Relaxed structures from a DFT study of an O vacancy near the interface of amorphous Al2O3 on amorphous InGaZn4O7

They can include metastable forms and reference structures, such as a clean host or a free molecule. Learned potentials proposed many of the starting structures, and made any amorphous part.

A reaction's end (Al52Ga11H2In11O154Zn44, charge +2), relaxed in r2SCAN:
274
Lattice="11 0 0 0 11 0 0 0 25.5228" pbc="T T T"
O 2.194 0.338 0.027
Al 3.64 1.36 0.084
Zn 3.592 4.402 0.076
Zn 0.58 1.364 0.247
O 5.555 3.921 0.159
O 8.582 7.764 0.173
Al 10.658 4.596 0.322
Zn 2.218 6.955 0.357
Zn 5.086 8.633 0.391
Ga 6.657 0.521 0.488
Zn 10.507 7.882 0.585
O 7.043 9.755 0.56
In 7.563 5.802 0.667
O 3.206 8.817 0.803
Zn 8.633 2.297 1.415
O 2.994 5.615 1.436
O 6.015 7.195 1.401
O 3.984 1.887 1.728
O 10.429 1.555 1.842
O 6.897 1.364 2.104
O 7.779 3.976 2.056
O 10.844 4.48 2.113
O 0.874 7.582 2.106
In 7.752 8.451 2.125
In 5.725 3.195 2.296
Zn 4.471 6.521 2.388
O 8.684 6.586 2.536
Zn 1.358 5.676 2.59
Zn 2.366 8.885 2.667
Zn 10.743 10.893 2.817
O 9.559 9.35 2.96
O 1.694 10.679 3.04
Ga 3.066 0.954 3.073
Zn 0.34 2.792 3.169
O 4.89 4.88 3.327
In 8.953 4.826 3.641
Zn 10.511 7.692 3.574
O 3.812 7.9 3.633
O 6.966 9.572 3.662
Zn 6.349 0.607 3.832
O 2.172 2.445 3.8
O 4.436 10.975 3.807
O 5.501 2.496 4.401
O 1.953 5.466 4.452
Zn 5.261 8.973 4.455
Ga 8.671 10.008 4.616
O 10.217 3.384 4.708
In 3.433 3.858 4.673
O 10.302 0.162 4.801
Zn 5.753 5.769 4.844
O 0.969 8.382 4.843
O 9.968 6.316 5.041
Zn 2.637 7.284 5.099
O 7.579 5.026 5.281
Zn 1.051 10.338 5.251
O 7.683 0.428 5.356
O 6.377 7.4 5.585
Zn 4.369 0.603 5.665
In 0.382 4.846 5.772
O 8.953 8.64 5.823
Zn 9.456 1.587 5.904
Ga 8.149 6.866 5.945
O 2.508 0.313 6.141
O 4.665 4.669 6.097
In 6.478 3.255 6.182
O 5.021 9.767 6.227
In 10.795 7.974 6.604
O 1.86 3.625 6.666
O 3.296 7.702 6.856
Zn 6.662 10.779 6.904
Zn 1.57 1.693 6.993
O 5.46 1.46 7.059
O 8.235 2.485 7.137
Zn 5.42 8.143 7.257
Zn 2.971 9.635 7.297
O 0.862 9.549 7.379
O 0.568 6.195 7.472
O 10.756 1.525 7.57
O 8.735 6.874 7.773
Zn 4.684 5.119 7.981
O 6.247 4.021 8.22
Zn 2.354 6.84 8.262
O 6.796 9.561 8.393
Zn 9.728 2.892 8.523
Ga 1.991 3.872 8.525
Zn 0.095 10.858 8.547
Zn 4.263 1.205 8.563
O 5.609 6.743 8.558
Zn 7.009 2.326 8.768
O 2.611 2.164 8.897
Zn 7.298 5.606 8.859
O 3.897 10.307 8.902
Zn 10.216 5.758 8.98
O 3.123 5.166 9.15
In 8.37 8.479 9.225
O 0.406 4.04 9.409
O 8.791 4.459 9.36
O 9.599 10.133 9.646
O 5.723 1.352 9.938
O 2.213 7.778 9.891
Zn 5.701 10.187 10.006
O 8.602 2.011 10.059
O 1.235 0.004 10.178
Zn 5.521 7.25 10.416
O 10.284 7.169 10.369
O 7.503 7.059 10.484
In 2.874 9.611 10.631
Ga 8.579 0.327 10.738
In 2.183 1.728 10.971
Ga 8.428 3.645 11.099
Ga 0.966 7.274 11.107
Zn 3.438 5.117 11.206
O 4.751 8.826 11.232
O 7.258 10.196 11.212
O 6.606 3.859 11.332
Zn 10.924 10.156 11.319
Ga 5.415 2.44 11.376
Zn 0.408 4.357 11.369
O 3.721 3.191 11.547
O 3.446 0.283 11.815
O 9.615 4.879 11.851
Zn 8.857 6.884 11.86
O 1.659 5.772 12.043
O 4.906 6.121 11.96
O 0.661 2.587 12.127
O 0.972 8.806 12.119
O 9.669 0.252 12.239
Zn 6.397 5.218 12.758
O 8.439 2.561 12.868
Zn 4.725 7.837 12.982
Zn 7.661 9.727 13.003
O 5.616 1.569 13.103
Ga 10.145 1.878 13.107
Al 4.078 0.522 13.415
O 8.969 8.332 13.401
O 7.95 6.017 13.625
Zn 10.871 8.558 13.736
Zn 9.686 5.173 13.784
O 2.978 7.538 13.843
Zn 4.264 3.257 14
Al 1.993 6.068 13.989
Ga 7.089 2.351 14.104
O 6.285 8.357 14.104
Zn 1.505 2.68 14.152
O 2.69 4.43 14.222
O 3.142 1.672 14.256
O 6.155 3.998 14.327
O 0.21 6.619 14.272
O 0.179 1.164 14.384
O 10.523 3.647 14.442
O 4.183 9.996 14.355
O 7.147 10.715 14.618
Al 7.727 7.432 14.7
Al 2.828 8.908 14.927
O 1.186 9.56 14.868
Al 5.752 9.766 15.265
Al 0.322 10.944 15.553
O 7.833 1.926 15.776
O 9.649 10.314 15.908
Al 8.105 0.199 15.997
Al 5.913 4.796 16
O 4.377 5.694 15.995
O 1.895 6.028 16.023
O 4.542 3.243 16.122
Al 2.985 4.414 16.129
O 6.866 6.45 16.111
Al 0.257 6.665 16.092
O 9.005 7.572 16.098
Al 10.743 3.743 16.161
O 1.488 3.247 16.267
O 5.307 0.174 16.568
O 10.151 5.388 16.64
O 3.2 8.415 16.58
O 6.391 8.958 16.725
O 7.484 4.295 16.974
Al 8.396 5.87 16.976
Al 9.733 8.914 16.978
O 0.827 0.52 17.062
Al 4.809 1.798 17.073
O 0.341 8.165 17.098
O 9.876 2.829 17.325
Al 3.487 6.492 17.364
Al 1.609 1.963 17.501
Al 7.98 2.636 17.501
O 7.729 0.066 17.744
Al 6.391 7.537 17.811
Al 1.945 8.658 17.817
O 3.268 1.51 17.923
O 3.076 4.726 17.927
Al 6.07 10.299 17.999
O 6.155 2.401 18.133
O 5.034 6.565 18.411
O 7.843 6.627 18.564
O 2.422 7.199 18.633
O 9.43 9.421 18.631
O 2.191 10.038 18.844
O 1.121 2.897 18.927
O 5.966 8.849 19.094
Al 8.884 0.182 19.237
O 8.705 1.986 19.154
Al 10.263 2.916 19.16
Al 3.302 0.352 19.266
O 5.067 0.173 19.353
O 9.495 4.642 19.359
H 10.291 5.219 19.384
Al 2.492 4.163 19.459
Al 5.7 3.058 19.679
O 6.437 4.67 19.987
Al 8.054 5.52 20.016
Al 9.983 8.456 19.962
O 3.917 3.094 20.09
O 1.075 5.272 20.074
Al 5.146 5.927 20.055
O 10.612 0.229 20.234
O 0.696 8.398 20.179
H 9.592 6.932 20.297
Al 2.037 6.958 20.344
Al 1.129 10.143 20.401
O 7.707 10.867 20.539
O 3.533 5.571 20.625
Al 5.027 8.644 20.586
O 2.386 0.41 20.805
Al 6.071 0.368 20.906
O 10.618 2.909 20.987
O 3.296 8.334 20.993
O 5.894 2.102 21.145
O 5.838 7.134 21.177
O 9.215 9.028 21.409
Al 0.573 4.299 21.459
Al 10.79 1.321 21.745
O 5.285 9.976 21.679
Al 4.239 2.645 21.843
O 8.451 5.716 21.807
O 2.194 3.75 22.069
O 1.831 6.633 22.143
Al 8.993 7.418 22.188
Al 8.383 10.47 22.177
O 0.796 10.153 22.369
O 9.235 1.084 22.516
Al 3.268 5.332 22.53
Al 2.347 0.323 22.603
O 3.968 1.143 22.744
O 4.708 4.096 22.8
Al 2.965 8.067 22.77
O 10.723 4.875 22.911
O 6.834 0.33 22.98
O 1.1 1.609 23.011
Al 5.951 7.216 23.099
O 7.599 7.916 23.065
O 4.196 6.825 23.182
O 10.441 7.56 23.197
O 7.569 3.425 23.276
Al 8.893 4.698 23.269
Al 5.06 10.566 23.402
Al 7.907 1.692 23.501
O 3.204 9.862 23.488
Al 0.784 6.371 23.64
Al 10.686 9.324 23.556
Al 1.682 3.252 23.819
O 8.999 9.894 23.81
Al 6.042 4.204 23.979
O 2.259 5.095 24.101
O 6.601 5.846 24.125
O 5.718 8.877 24.102
O 1.893 7.902 24.219
Al 7.712 8.895 24.573
O 3.075 2.749 24.775
O 5.046 0.416 25.086
O 0.405 3.18 25.11
O 9.056 4.768 25.064
Al 2.137 9.586 25.079
O 7.996 1.532 25.233
O 0.31 9.55 25.22
O 0.308 6.172 25.4

A reaction's end (Al52Ga11H2In11O154Zn44, charge +2), relaxed in r2SCAN:
274
Lattice="11 0 0 0 11 0 0 0 25.5228" pbc="T T T"
Al 3.629 1.372 0.047
O 5.532 3.909 0.144
Zn 3.564 4.402 0.078
O 8.582 7.771 0.163
Zn 0.569 1.358 0.271
Al 10.642 4.59 0.348
Zn 2.188 6.976 0.401
Zn 5.065 8.629 0.397
Ga 6.646 0.531 0.487
O 7.08 9.778 0.545
In 7.547 5.801 0.677
Zn 10.489 7.876 0.652
O 3.197 8.828 0.822
Zn 8.622 2.288 1.409
O 2.985 5.617 1.439
O 6 7.202 1.389
O 3.97 1.883 1.7
O 10.413 1.548 1.848
O 7.772 3.966 2.049
O 6.888 1.365 2.1
O 10.838 4.471 2.134
O 0.88 7.574 2.14
In 7.749 8.453 2.116
In 5.716 3.196 2.288
Zn 4.461 6.524 2.394
O 8.643 6.569 2.513
Zn 1.359 5.662 2.611
Zn 2.372 8.898 2.696
Zn 10.755 10.878 2.818
O 9.566 9.338 2.941
O 1.696 10.692 2.981
Ga 3.064 0.959 3.059
Zn 0.333 2.769 3.183
O 4.886 4.883 3.32
In 8.954 4.819 3.633
Zn 10.528 7.714 3.622
O 3.816 7.905 3.639
O 6.963 9.588 3.638
Zn 6.33 0.626 3.843
O 2.174 2.445 3.795
O 4.423 10.988 3.816
O 5.509 2.514 4.384
O 1.973 5.462 4.46
Zn 5.282 8.962 4.459
Ga 8.66 10.018 4.594
O 10.212 3.365 4.713
In 3.445 3.841 4.684
O 10.297 0.159 4.792
Zn 5.755 5.763 4.837
O 0.966 8.386 4.886
O 9.979 6.294 5.013
Zn 2.636 7.289 5.107
O 7.684 0.438 5.346
O 7.583 5.027 5.273
Zn 0.995 10.322 5.335
O 6.374 7.398 5.572
Zn 4.333 0.552 5.689
In 0.396 4.819 5.757
O 8.963 8.626 5.759
Zn 9.456 1.583 5.908
Ga 8.148 6.866 5.911
O 4.673 4.67 6.099
O 2.482 0.267 6.182
In 6.479 3.251 6.181
O 5.072 9.772 6.217
In 10.767 7.945 6.646
O 1.873 3.591 6.661
O 3.304 7.732 6.851
Zn 6.668 10.809 6.912
O 5.433 1.472 7.038
Zn 1.565 1.669 7.029
O 8.232 2.475 7.138
Zn 5.403 8.163 7.257
O 0.618 6.163 7.432
O 0.803 9.54 7.427
Zn 2.904 9.618 7.388
O 10.747 1.5 7.584
O 8.797 6.915 7.726
Zn 4.713 5.127 7.982
O 6.278 4.042 8.216
Zn 2.389 6.805 8.237
O 6.793 9.613 8.421
Zn 9.735 2.877 8.534
Ga 2.008 3.853 8.521
O 5.631 6.763 8.547
Zn 4.271 1.198 8.567
Zn 0.083 10.863 8.634
Zn 7.028 2.344 8.774
O 2.613 2.147 8.912
Zn 7.322 5.628 8.861
Zn 10.273 5.73 8.934
O 3.893 10.314 8.93
O 3.151 5.134 9.143
In 8.382 8.516 9.174
O 8.821 4.482 9.339
O 0.426 4.02 9.411
O 9.562 10.151 9.7
O 5.722 1.402 9.93
O 2.389 7.745 9.862
O 8.594 2.049 10.069
Zn 5.724 10.231 10.063
O 10.453 7.166 10.229
O 1.2 10.988 10.252
O 7.552 7.077 10.431
Zn 5.545 7.294 10.401
In 2.878 9.627 10.687
Ga 8.585 0.378 10.817
In 2.172 1.72 10.979
Ga 1.091 7.283 11.042
Ga 8.446 3.696 11.091
Zn 3.487 5.135 11.198
O 4.79 8.853 11.263
O 7.216 10.331 11.329
Ga 5.442 2.49 11.368
O 6.627 3.924 11.353
Zn 0.422 4.421 11.361
Zn 10.835 10.027 11.405
O 3.747 3.218 11.602
Zn 9.013 6.945 11.717
O 3.495 0.334 11.822
O 9.619 4.97 11.839
O 4.953 6.148 11.947
O 1.712 5.79 12.048
O 1.197 8.821 12.048
O 9.777 0.412 12.213
O 0.744 2.687 12.152
O 9.39 8.596 12.694
Zn 6.486 5.327 12.77
O 8.476 2.663 12.857
Zn 4.74 7.842 12.981
Zn 7.761 9.57 13.011
O 5.659 1.629 13.104
Ga 10.201 1.999 13.111
Al 4.145 0.543 13.417
O 7.991 6.187 13.697
Zn 0.028 8.564 13.68
Zn 9.679 5.287 13.788
Zn 4.289 3.302 13.926
O 3.018 7.528 13.887
Al 2.008 6.08 13.989
Ga 7.111 2.455 14.06
Zn 1.601 2.697 14.127
O 6.3 8.242 14.194
O 3.233 1.677 14.317
O 6.165 4.082 14.339
O 2.718 4.45 14.25
O 0.245 6.652 14.271
O 4.228 9.98 14.32
O 0.249 1.27 14.386
O 10.52 3.725 14.386
O 7.174 10.586 14.585
O 1.242 9.614 14.837
Al 2.866 8.922 14.933
Al 7.581 7.289 15.024
Al 5.765 9.72 15.259
Al 0.385 0.012 15.507
O 7.775 1.891 15.704
O 9.71 10.442 15.848
Al 8.121 0.189 15.898
O 9.05 7.814 15.885
O 4.399 5.712 16.046
O 4.549 3.249 16.146
Al 10.73 3.737 16.101
Al 2.972 4.419 16.142
Al 5.861 4.697 16.073
O 1.872 6.028 16.058
Al 0.216 6.684 16.092
O 1.474 3.254 16.264
O 6.982 6.328 16.426
O 5.279 0.124 16.549
O 10.083 5.4 16.604
O 3.213 8.436 16.595
O 6.37 8.903 16.736
Al 9.79 9.018 16.875
Al 4.753 1.747 17.034
O 7.321 4.07 17.038
O 0.86 0.506 17.054
O 0.352 8.198 17.075
O 9.806 2.832 17.234
Al 8.453 5.351 17.422
Al 3.454 6.484 17.393
Al 1.575 1.973 17.511
Al 7.892 2.418 17.514
O 7.716 0.117 17.669
Al 6.333 7.51 17.839
Al 1.948 8.677 17.816
O 3.237 1.505 17.936
O 3.068 4.712 17.947
Al 6.06 10.286 17.989
O 6.068 2.261 18.179
O 4.993 6.56 18.475
O 2.399 7.214 18.644
O 9.477 9.508 18.551
O 7.728 6.595 18.797
O 1.04 2.921 18.909
O 2.162 10.033 18.88
O 8.742 1.926 19.124
Al 10.163 3.066 19.075
O 9.103 4.58 19.061
H 8.612 7.059 19.073
O 5.994 8.833 19.109
Al 8.908 0.164 19.206
Al 3.277 0.344 19.285
O 5.035 0.107 19.363
Al 2.424 4.159 19.463
H 9.751 6.973 19.506
Al 5.559 2.978 19.674
Al 10.049 8.496 19.852
O 3.807 3.046 20.116
O 6.294 4.584 20.055
O 1.075 5.286 20.079
Al 5.089 5.917 20.111
Al 7.94 5.236 20.168
O 0.711 8.395 20.249
O 10.608 0.179 20.313
Al 2.013 6.945 20.356
Al 1.155 10.123 20.48
O 7.704 10.847 20.497
Al 5.02 8.63 20.591
O 3.493 5.554 20.662
O 2.395 0.399 20.845
Al 6.062 0.332 20.907
O 10.49 3.029 20.935
O 3.293 8.315 21.005
O 5.811 2.055 21.151
O 5.813 7.114 21.214
O 9.113 8.866 21.268
Al 0.532 4.353 21.447
Al 10.723 1.425 21.677
O 5.274 9.954 21.691
O 8.546 5.731 21.771
Al 4.165 2.622 21.873
O 2.137 3.754 22.084
Al 8.409 10.441 22.113
O 1.804 6.635 22.167
Al 8.966 7.43 22.274
O 0.86 10.062 22.431
O 9.204 1.089 22.473
Al 3.229 5.327 22.55
Al 2.305 0.315 22.648
O 3.918 1.138 22.807
O 4.672 4.08 22.806
Al 2.937 8.068 22.784
O 10.715 4.863 22.949
O 6.837 0.298 22.953
O 1.027 1.619 22.955
Al 5.91 7.212 23.129
O 7.563 7.899 23.102
O 7.566 3.426 23.237
O 4.163 6.816 23.218
O 10.433 7.55 23.221
Al 8.903 4.681 23.304
Al 5.039 10.545 23.412
Al 7.885 1.676 23.474
O 3.219 9.836 23.511
Al 10.736 9.293 23.614
Al 0.781 6.363 23.678
O 9.03 9.848 23.722
Al 1.621 3.26 23.816
Al 6.021 4.188 23.97
O 2.221 5.097 24.118
O 6.606 5.821 24.1
O 5.705 8.874 24.122
O 1.863 7.904 24.245
Al 7.714 8.912 24.574
O 3.024 2.763 24.769
O 5.043 0.416 25.083
O 0.364 3.168 25.12
O 9.04 4.757 25.085
Al 2.135 9.584 25.096
O 7.979 1.54 25.208
O 0.3 9.548 25.283
O 0.283 6.171 25.432
O 2.177 0.353 25.471

A reaction's end (Al52Ga11H2In11O154Zn44, charge +2), relaxed in r2SCAN:
274
Lattice="11 0 0 0 11 0 0 0 25.5228" pbc="T T T"
Al 3.658 1.376 0.084
Zn 3.659 4.438 0.122
O 8.607 7.757 0.128
O 5.652 4.073 0.16
Zn 0.574 1.337 0.294
Al 10.656 4.588 0.344
Zn 2.183 6.978 0.428
Zn 5.085 8.606 0.367
Ga 6.679 0.534 0.506
O 7.158 9.797 0.531
Zn 10.51 7.88 0.619
In 7.561 5.782 0.675
O 3.226 8.826 0.822
Zn 8.648 2.277 1.441
O 6.019 7.205 1.371
O 3.01 5.63 1.457
O 4.026 1.902 1.726
O 10.431 1.538 1.863
O 6.914 1.359 2.125
O 7.814 3.956 2.071
O 10.859 4.472 2.13
O 0.896 7.581 2.127
In 7.774 8.453 2.094
In 5.768 3.207 2.322
Zn 4.491 6.539 2.406
O 8.645 6.563 2.495
Zn 1.373 5.662 2.622
Zn 2.399 8.908 2.704
Zn 10.789 10.869 2.841
O 9.586 9.335 2.931
O 1.728 10.705 2.927
Ga 3.089 0.969 3.07
Zn 0.348 2.771 3.188
O 4.907 4.89 3.324
In 8.976 4.829 3.645
Zn 10.548 7.721 3.625
O 3.831 7.91 3.648
O 6.976 9.58 3.621
O 2.191 2.45 3.797
O 4.432 10.995 3.841
Zn 6.334 0.626 3.867
O 5.54 2.526 4.395
O 1.991 5.46 4.468
Zn 5.314 8.948 4.472
Ga 8.662 10.007 4.583
O 10.224 3.356 4.716
In 3.462 3.841 4.689
O 10.302 0.15 4.796
Zn 5.764 5.758 4.852
O 0.972 8.385 4.898
O 10.012 6.283 5.002
Zn 2.646 7.295 5.113
O 7.6 5.037 5.285
O 7.694 0.421 5.355
Zn 0.96 10.303 5.41
O 6.369 7.396 5.582
Zn 4.322 0.513 5.723
O 8.974 8.603 5.727
In 0.413 4.804 5.762
Zn 9.456 1.574 5.914
Ga 8.141 6.866 5.92
O 4.681 4.667 6.109
O 2.472 0.24 6.212
In 6.485 3.245 6.199
O 5.105 9.762 6.224
O 1.883 3.579 6.674
In 10.756 7.909 6.657
O 3.298 7.737 6.863
Zn 6.684 10.804 6.932
O 5.431 1.461 7.047
Zn 1.573 1.659 7.055
O 8.229 2.46 7.146
Zn 5.399 8.165 7.279
O 0.62 6.135 7.446
O 0.766 9.525 7.44
Zn 2.866 9.599 7.435
O 10.745 1.49 7.586
O 8.815 6.925 7.723
Zn 4.711 5.112 7.997
O 6.277 4.03 8.226
Zn 2.395 6.783 8.239
O 6.802 9.603 8.443
Zn 9.732 2.863 8.543
Ga 2.003 3.841 8.539
Zn 4.266 1.185 8.578
O 5.625 6.753 8.552
Zn 0.062 10.86 8.653
Zn 7.022 2.331 8.792
O 2.606 2.131 8.922
Zn 7.313 5.618 8.886
O 3.888 10.301 8.945
Zn 10.272 5.708 8.952
O 3.149 5.123 9.151
In 8.397 8.506 9.199
O 8.815 4.471 9.339
O 0.424 3.995 9.437
O 9.553 10.154 9.73
O 5.708 1.395 9.942
O 2.372 7.743 9.852
O 8.593 2.037 10.071
Zn 5.727 10.228 10.081
O 10.427 7.162 10.227
O 1.196 10.981 10.255
O 7.539 7.064 10.435
Zn 5.531 7.294 10.405
In 2.869 9.613 10.707
Ga 8.588 0.385 10.859
In 2.159 1.707 10.996
Ga 1.073 7.268 11.029
Ga 8.437 3.678 11.099
Zn 3.471 5.127 11.218
O 6.613 3.917 11.344
O 4.786 8.852 11.276
Ga 5.421 2.484 11.378
Zn 0.415 4.385 11.395
Zn 10.831 10.024 11.421
O 7.2 10.361 11.36
O 3.723 3.206 11.593
Zn 8.991 6.932 11.738
O 9.611 4.949 11.844
O 3.471 0.315 11.855
O 4.936 6.154 11.945
O 1.693 5.778 12.039
O 1.187 8.802 12.035
O 9.796 0.414 12.242
O 0.74 2.655 12.205
O 9.365 8.607 12.681
O 8.448 2.625 12.835
Zn 6.476 5.337 12.751
Zn 4.718 7.843 13
Zn 7.729 9.57 13.03
O 5.613 1.646 13.126
Ga 10.182 1.992 13.178
Al 4.113 0.511 13.454
O 7.99 6.216 13.662
Zn 0.001 8.532 13.659
Zn 9.659 5.275 13.798
Zn 4.275 3.28 13.944
O 3.003 7.498 13.899
Ga 7.086 2.483 14.047
Al 1.977 6.059 13.995
Zn 1.587 2.652 14.149
O 2.69 4.425 14.229
O 0.21 6.632 14.249
O 6.313 8.281 14.177
O 6.169 4.122 14.318
O 3.208 1.639 14.363
O 10.445 3.682 14.393
O 4.198 9.944 14.367
O 0.198 1.249 14.496
O 7.158 10.629 14.594
O 1.217 9.555 14.798
Al 7.587 7.312 15.001
Al 2.833 8.863 14.99
Al 5.765 9.738 15.27
Al 0.358 10.906 15.523
O 7.751 1.94 15.686
Al 8.118 0.236 15.897
O 9.056 7.788 15.901
O 9.671 10.416 15.903
Al 5.874 4.774 16.046
O 4.369 5.733 16.028
O 1.814 5.977 16.028
O 4.539 3.286 16.07
Al 10.683 3.708 16.108
Al 2.952 4.433 16.112
Al 0.177 6.691 16.081
O 1.436 3.2 16.252
O 6.928 6.388 16.372
O 5.226 0.165 16.551
O 10.072 5.376 16.581
O 3.095 8.321 16.646
O 6.395 8.959 16.752
Al 4.743 1.816 16.989
O 7.368 4.169 17
Al 9.737 8.989 16.967
O 0.987 0.255 17.079
O 0.317 8.179 17.099
O 9.81 2.73 17.241
Al 1.517 1.837 17.414
Al 8.451 5.502 17.437
Al 3.466 6.529 17.376
Al 7.826 2.51 17.479
O 7.631 0.253 17.652
O 3.219 1.602 17.906
O 3.075 4.685 17.915
Al 6.425 7.544 17.88
Al 1.871 8.648 17.984
Al 6.023 10.343 17.978
O 6.011 2.416 18.128
O 5.005 6.622 18.472
O 9.363 9.65 18.56
O 7.794 6.656 18.746
O 2.397 7.117 18.718
O 0.988 2.748 18.842
O 2.82 9.884 18.869
O 9.21 4.641 19.038
Al 10.102 3.055 19.067
O 5.984 8.919 19.104
Al 8.688 0.323 19.169
Al 3.425 0.473 19.249
O 8.553 2.085 19.155
Al 2.389 3.847 19.246
O 5.171 0.293 19.368
Al 5.615 3.043 19.7
H 10.344 6.354 19.663
O 0.803 8.755 19.754
H 10.452 7.065 19.852
Al 10.325 9.552 20.005
O 3.809 3.032 20.102
O 6.383 4.643 20.068
O 1.279 5.024 20.088
Al 8.026 5.417 20.052
Al 5.215 5.98 20.092
O 10.348 0.307 20.257
Al 2.222 6.548 20.346
Al 2.061 9.655 20.541
Al 5.069 8.722 20.578
O 7.668 10.872 20.559
O 2.518 0.359 20.809
O 3.695 5.617 20.81
O 10.53 3.003 20.91
Al 6.064 0.432 20.968
O 3.28 8.431 21.072
O 5.805 2.15 21.214
O 5.84 7.229 21.204
O 9.335 9.022 21.321
Al 0.647 4.213 21.489
Al 10.686 1.411 21.654
O 8.615 5.82 21.713
O 5.235 10.041 21.695
Al 4.119 2.682 21.91
O 1.833 6.642 22.117
O 2.262 3.659 22.169
Al 9.042 7.513 22.165
Al 8.408 10.477 22.169
O 1.026 9.908 22.329
O 9.202 1.125 22.516
Al 2.315 0.329 22.627
Al 3.353 5.342 22.629
O 3.902 1.176 22.843
O 1.008 1.558 22.922
O 4.723 4.103 22.87
O 10.781 4.843 22.917
Al 2.962 8.071 22.857
O 6.838 0.343 22.992
O 7.627 8.059 22.975
Al 5.991 7.295 23.086
O 7.615 3.48 23.222
O 4.228 6.868 23.249
O 10.465 7.535 23.197
Al 8.927 4.769 23.26
Al 5.058 10.581 23.442
Al 7.893 1.737 23.498
Al 10.8 9.279 23.553
O 3.26 9.842 23.553
Al 0.805 6.347 23.658
O 9.113 9.9 23.759
Al 1.69 3.269 23.888
Al 6.111 4.265 23.953
O 6.734 5.896 23.993
O 2.268 5.121 24.118
O 5.766 8.901 24.118
O 1.882 7.878 24.255
Al 7.789 8.941 24.558
O 3.091 2.801 24.84
O 5.066 0.419 25.116
O 0.405 3.16 25.134
O 9.071 4.777 25.057
Al 2.168 9.601 25.113
O 7.966 1.6 25.229
O 0.346 9.556 25.234
O 0.308 6.161 25.416
O 2.203 0.374 25.487
